Relaxed crystal structures

RbBi3O4Br2 (Amm2), relaxed in r2SCANh:
{"group": "Amm2", "cell": {"a": 5.632, "b": 5.614, "c": 13.719}, "sites": [["Rb", "2a", 0, 0, 0], ["Bi", "2a", 0, 0, 0.2848], ["Bi", "2b", 0.5, 0, 0.4417], ["Bi", "2b", 0.5, 0, 0.7832], ["O", "8f", 0.2632, 0.2369, 0.3615], ["Br", "2a", 0, 0, 0.6451], ["Br", "2b", 0.5, 0, 0.1318]]}

NaBi3O4Cl2 (Amm2), relaxed in r2SCANh:
{"group": "Amm2", "cell": {"a": 5.486, "b": 5.496, "c": 12.201}, "sites": [["Na", "2a", 0, 0, 0], ["Bi", "2a", 0, 0, 0.3076], ["Bi", "2b", 0.5, 0, 0.4921], ["Bi", "2b", 0.5, 0, 0.8085], ["O", "8f", 0.2577, 0.2414, 0.3969], ["Cl", "2a", 0, 0, 0.6522], ["Cl", "2b", 0.5, 0, 0.1425]]}

LiBi3O4Cl2 (Amm2), relaxed in r2SCANh:
{"group": "Amm2", "cell": {"a": 5.436, "b": 5.441, "c": 12.152}, "sites": [["Li", "2a", 0, 0, 0], ["Bi", "2a", 0, 0, 0.3548], ["Bi", "2b", 0.5, 0, 0.5451], ["Bi", "2b", 0.5, 0, 0.858], ["O", "8f", 0.2533, 0.2458, 0.45], ["Cl", "2a", 0, 0, 0.713], ["Cl", "2b", 0.5, 0, 0.2028]]}

CsAs3O4Cl2 (P1), relaxed in r2SCANh:
{"group": "P1", "cell": {"a": 5.287, "b": 6.285, "c": 9.371, "alpha": 109.22, "beta": 116.59, "gamma": 66.19}, "sites": [["Cs", "1a", 0.422, 0.559, 0.473], ["As", "1a", 0.9807, 0.8035, 0.8538], ["As", "1a", 0.4942, 0.9137, 0.1762], ["As", "1a", 0.7965, 0.2466, 0.119], ["O", "1a", 0.3133, 0.877, 0.9579], ["O", "1a", 0.7384, 1.0583, 0.9261], ["O", "1a", 0.1811, 0.1128, 0.2294], ["O", "1a", 0.6493, 0.1371, 0.208], ["Cl", "1a", 0.8439, -0.0284, 0.5965], ["Cl", "1a", 0.0756, 0.5876, 1.0587]]}

RbAs3O4Cl2 (P1), relaxed in r2SCANh:
{"group": "P1", "cell": {"a": 4.739, "b": 7.001, "c": 7.84, "alpha": 67.53, "beta": 94.09, "gamma": 71.95}, "sites": [["Rb", "1a", 0.936, 0.25, 0.5], ["As", "1a", 0.9078, 0.1084, 0.0151], ["As", "1a", 0.5434, 0.816, 0.0026], ["As", "1a", 0.3307, 0.5575, 0.794], ["O", "1a", 0.2404, 0.0841, 0.9196], ["O", "1a", 0.8051, 0.9412, 0.9104], ["O", "1a", 0.7018, 0.3689, 0.8198], ["O", "1a", 0.4532, 0.7727, 0.7992], ["Cl", "1a", 0.2639, 0.7009, 0.464], ["Cl", "1a", 0.3451, 0.3657, 0.177]]}

KAs3O4Cl2 (P1), relaxed in r2SCANh:
{"group": "P1", "cell": {"a": 4.69, "b": 7.011, "c": 7.624, "alpha": 68, "beta": 94.33, "gamma": 71.77}, "sites": [["K", "1a", 0.936, 0.25, 0.505], ["As", "1a", 0.894, 0.1423, 0.0092], ["As", "1a", 0.5305, 0.8427, 0.0063], ["As", "1a", 0.3088, 0.584, 0.7929], ["O", "1a", 0.2276, 0.1149, 0.9082], ["O", "1a", 0.8057, 0.9572, 0.9174], ["O", "1a", 0.6729, 0.3923, 0.8016], ["O", "1a", 0.4541, 0.789, 0.8008], ["Cl", "1a", 0.1945, 0.7425, 0.4608], ["Cl", "1a", 0.346, 0.3695, 0.2041]]}

CsAs3O4Cl2 (P1), relaxed in r2SCANh:
{"group": "P1", "cell": {"a": 4.778, "b": 7.049, "c": 8.038, "alpha": 69.79, "beta": 96.52, "gamma": 71.25}, "sites": [["Cs", "1a", 0.936, 0.25, 0.5], ["As", "1a", 0.8796, 0.0992, 0.0233], ["As", "1a", 0.5241, 0.8038, 0.0145], ["As", "1a", 0.2999, 0.5508, 0.7995], ["O", "1a", 0.2106, 0.066, 0.9368], ["O", "1a", 0.771, 0.9308, 0.9236], ["O", "1a", 0.6674, 0.3532, 0.8316], ["O", "1a", 0.4279, 0.7561, 0.816], ["Cl", "1a", 0.2463, 0.695, 0.4742], ["Cl", "1a", 0.3082, 0.3825, 0.155]]}

NaAs3O4Cl2 (P1), relaxed in r2SCANh:
{"group": "P1", "cell": {"a": 4.83, "b": 6.865, "c": 7.185, "alpha": 69.34, "beta": 102.77, "gamma": 77.59}, "sites": [["Na", "1a", 0.99, 0.13, 0.51], ["As", "1a", 0.7891, 0.0918, 0.0252], ["As", "1a", 0.345, 0.8101, 0.0109], ["As", "1a", 0.1825, 0.4923, 0.8133], ["O", "1a", 0.0479, 0.0722, 0.8791], ["O", "1a", 0.6176, 0.9206, 0.931], ["O", "1a", 0.5478, 0.3522, 0.8277], ["O", "1a", 0.2554, 0.745, 0.7882], ["Cl", "1a", -0.0074, 0.5994, 0.4649], ["Cl", "1a", 0.4003, 0.2039, 0.2934]]}

RbAs3O4Cl2 (P1), relaxed in r2SCANh:
{"group": "P1", "cell": {"a": 5.174, "b": 7.669, "c": 7.756, "alpha": 70.46, "beta": 93.39, "gamma": 57.49}, "sites": [["Rb", "1a", 0.95, 0.21, 0.5], ["As", "1a", 0.9288, 0.2115, 0.0175], ["As", "1a", 0.6412, 0.9579, -0.0226], ["As", "1a", 0.9279, 0.6162, 0.7788], ["O", "1a", 0.2143, 0.1492, 0.8815], ["O", "1a", 0.6998, 1.1748, 0.8702], ["O", "1a", 0.7094, 0.5126, 0.8806], ["O", "1a", 0.6766, 0.892, 0.7752], ["Cl", "1a", 0.6239, 0.7519, 0.4679], ["Cl", "1a", 0.3019, 0.3907, 0.1711]]}

KAs3O4Cl2 (P1), relaxed in r2SCANh:
{"group": "P1", "cell": {"a": 5.178, "b": 7.708, "c": 7.668, "alpha": 75.04, "beta": 100.02, "gamma": 57.89}, "sites": [["K", "1a", 0.95, 0.21, 0.505], ["As", "1a", 0.8641, 0.1907, 0.0437], ["As", "1a", 0.5703, 0.9373, 1.0117], ["As", "1a", 0.8389, 0.5884, 0.8136], ["O", "1a", 0.1308, 0.1222, 0.908], ["O", "1a", 0.6077, 0.1517, 0.8979], ["O", "1a", 0.6287, 0.4857, 0.9038], ["O", "1a", 0.5798, 0.859, 0.8112], ["Cl", "1a", 0.5156, 0.7179, 0.4906], ["Cl", "1a", 0.2708, 0.3536, 0.2228]]}

CsAs3O4Cl2 (P1), relaxed in r2SCANh:
{"group": "P1", "cell": {"a": 5.185, "b": 7.64, "c": 8.088, "alpha": 68.55, "beta": 91.15, "gamma": 58.35}, "sites": [["Cs", "1a", 0.95, 0.21, 0.495], ["As", "1a", 0.9466, 0.2068, 0.0122], ["As", "1a", 0.6535, 0.9501, 0.9783], ["As", "1a", 0.9665, 0.6151, 0.7862], ["O", "1a", 0.2381, 0.1401, 0.8832], ["O", "1a", 0.7199, 0.169, 0.878], ["O", "1a", 0.7405, 0.5062, 0.8727], ["O", "1a", 0.7083, 0.8872, 0.7843], ["Cl", "1a", 0.7016, 0.7648, 0.4767], ["Cl", "1a", 0.2951, 0.4065, 0.1512]]}

NaAs3O4Cl2 (P1), relaxed in r2SCANh:
{"group": "P1", "cell": {"a": 5.144, "b": 7.677, "c": 7.146, "alpha": 79.96, "beta": 106.43, "gamma": 58.82}, "sites": [["Na", "1a", 0.95, 0.21, 0.505], ["As", "1a", 0.815, 0.203, 0.0382], ["As", "1a", 0.5044, 0.9565, 1.0005], ["As", "1a", 0.7656, 0.5988, 0.7991], ["O", "1a", 0.0543, 0.1345, 0.8851], ["O", "1a", 0.5247, 0.1678, 0.8761], ["O", "1a", 0.5717, 0.4932, 0.8972], ["O", "1a", 0.4772, 0.8715, 0.7787], ["Cl", "1a", 0.4811, 0.6697, 0.456], ["Cl", "1a", 0.3376, 0.271, 0.289]]}

CsSb3O4Cl2 (P1), relaxed in r2SCANh:
{"group": "P1", "cell": {"a": 5.638, "b": 8.3, "c": 8, "alpha": 80.57, "beta": 102.89, "gamma": 55.19}, "sites": [["Cs", "1a", 0.95, 0.21, 0.495], ["Sb", "1a", 0.9881, 0.3331, -0.0304], ["Sb", "1a", 0.7388, 1.033, 0.9366], ["Sb", "1a", 0.9607, 0.6912, 0.6849], ["O", "1a", 0.2802, 0.2324, 0.8403], ["O", "1a", 0.7814, 0.2413, 0.8319], ["O", "1a", 0.736, 0.6139, 0.7816], ["O", "1a", 0.7254, 0.9668, 0.7113], ["Cl", "1a", 0.5438, 0.8471, 0.3632], ["Cl", "1a", 0.3622, 0.5231, 0.0552]]}

KAs3O4Cl2 (P1), relaxed in r2SCANh:
{"group": "P1", "cell": {"a": 5.178, "b": 6.621, "c": 7.673, "alpha": 64.1, "beta": 100.2, "gamma": 99.41}, "sites": [["K", "1a", 0.8, 0.142, 0.524], ["As", "1a", 0.6932, 0.1221, 1.0628], ["As", "1a", 0.1459, 0.8685, 1.0314], ["As", "1a", 0.0649, 0.5196, 0.8331], ["O", "1a", 0.8908, 0.0532, 0.9274], ["O", "1a", 0.397, 0.0829, 0.9173], ["O", "1a", 0.7521, 0.4169, 0.9225], ["O", "1a", 0.076, 0.7899, 0.831], ["Cl", "1a", -0.1287, 0.6495, 0.5097], ["Cl", "1a", 0.263, 0.2854, 0.2423]]}

KAs3O4Cl2 (P1), relaxed in r2SCANh:
{"group": "P1", "cell": {"a": 4.689, "b": 7.114, "c": 7.951, "alpha": 60.5, "beta": 75.93, "gamma": 69.4}, "sites": [["K", "1a", 0.466, 0.299, 0.698], ["As", "1a", 0.6549, 0.2042, 0.1982], ["As", "1a", 0.1747, 0.6763, -0.0147], ["As", "1a", 0.3182, 0.9015, 0.2015], ["O", "1a", 0.0449, 0.1785, 1.109], ["O", "1a", 0.5245, 0.4631, 0.9925], ["O", "1a", 0.6247, 0.0297, 1.1005], ["O", "1a", 0.3482, 0.8584, 0.9942], ["Cl", "1a", -0.0027, 0.4794, 0.3965], ["Cl", "1a", 0.2192, -0.1496, 0.6528]]}

KAs3O4Cl2 (P1), relaxed in r2SCANh:
{"group": "P1", "cell": {"a": 5.316, "b": 6.441, "c": 9.599, "alpha": 125.23, "beta": 116.03, "gamma": 67.71}, "sites": [["K", "1a", 0.422, 0.54, 0.475], ["As", "1a", 1.1081, 0.5529, 0.8753], ["As", "1a", 0.5766, 0.8068, 0.2321], ["As", "1a", 0.9088, 0.1062, 0.187], ["O", "1a", 0.421, 0.6871, 0.9976], ["O", "1a", 0.8644, -0.1805, 0.9775], ["O", "1a", 0.2711, 0.0221, 0.3041], ["O", "1a", 0.7313, 0.0556, 0.2825], ["Cl", "1a", 0.9882, 0.7063, 0.6516], ["Cl", "1a", 0.1981, 0.3958, 0.0801]]}

CsAs3O4Cl2 (C2), relaxed in r2SCANh:
{"group": "C2", "cell": {"a": 13.418, "b": 4.731, "c": 7.73, "beta": 114.54}, "sites": [["Cs", "2b", 0, 0.483, 0.5], ["As", "2a", 0, -0.0316, 0], ["As", "4c", 0.2085, 0.5677, 0.1013], ["O", "4c", 0.2972, -0.1595, 0.0916], ["O", "4c", 0.0813, 0.7228, 0.9406], ["Cl", "4c", 0.1323, 0.9733, 0.3416]]}

CsAs3O4Cl2 (P1), relaxed in r2SCANh:
{"group": "P1", "cell": {"a": 5.183, "b": 6.709, "c": 8.147, "alpha": 69.04, "beta": 79.71, "gamma": 102.32}, "sites": [["Cs", "1a", 0.63, 0.409, 0.407], ["As", "1a", 0.7303, 0.2686, 0.9572], ["As", "1a", 0.1667, 1.0084, 0.9275], ["As", "1a", 0.2357, 0.6778, 0.7314], ["O", "1a", -0.0194, 0.1904, 0.8274], ["O", "1a", 0.4875, 0.2253, 0.835], ["O", "1a", 0.8719, 0.5578, 0.8106], ["O", "1a", 0.2353, 0.9398, 0.7352], ["Cl", "1a", 0.2406, 0.8159, 0.4188], ["Cl", "1a", 0.2358, 0.4859, 0.0935]]}
